Relaxed point defects in MgPdTe (F-43m)

Each is one defect in a periodic cell, named by the atoms that it adds and removes. Nearby atoms may have rearranged, and its site needn't be the most stable one. Unless it was free, the lattice is the bulk crystal's, which may come from another functional.

One Pd vacancy (Mg16Pd15Te16), relaxed in r2SCAN+rVV10:
47
Lattice="-6.3359 6.3359 -6.3359 6.3359 6.3359 -6.3359 6.3359 -6.3359 -6.3359" pbc="T T T"
Pd 4.769 4.769 -17.426
Mg 3.174 3.174 -15.836
Te 6.33 3.163 -15.834
Te 3.163 6.33 -15.834
Pd 4.735 1.587 -14.239
Pd 1.587 4.735 -14.239
Mg 6.332 3.174 -12.678
Mg 3.174 6.332 -12.678
Te 6.33 6.33 -12.667
Mg 3.132 0.036 -12.636
Te 0.069 0.069 -12.603
Mg 0.036 3.132 -12.636
Te 3.099 3.099 -12.603
Pd 4.735 -1.567 -11.085
Pd 7.92 1.584 -11.088
Pd -1.567 4.735 -11.085
Pd 4.735 4.735 -11.09
Pd 1.584 7.92 -11.088
Te 3.099 0.069 -9.573
Te 0.069 3.099 -9.573
Mg 3.174 -3.164 -9.498
Te 6.33 -3.162 -9.509
Mg 0.036 0.036 -9.54
Mg 6.332 -0.006 -9.498
Mg 3.132 3.132 -9.54
Mg -3.164 3.174 -9.498
Te 6.341 3.174 -9.498
Te -3.162 6.33 -9.509
Mg -0.006 6.332 -9.498
Te 3.174 6.341 -9.498
Mg 6.33 6.33 -9.5
Pd 4.769 -4.755 -7.903
Pd 1.587 -1.567 -7.936
Pd -1.567 1.587 -7.936
Pd 4.735 1.581 -7.936
Pd 1.581 4.735 -7.936
Pd -4.755 4.769 -7.903
Te 3.163 -3.162 -6.342
Mg 3.174 -0.006 -6.34
Te 6.33 0.005 -6.342
Te -3.162 3.163 -6.342
Mg -0.006 3.174 -6.34
Te 3.174 3.174 -6.331
Mg 6.33 3.172 -6.342
Te 0.005 6.33 -6.342
Mg 3.172 6.33 -6.342
Pd 1.584 1.584 -4.752
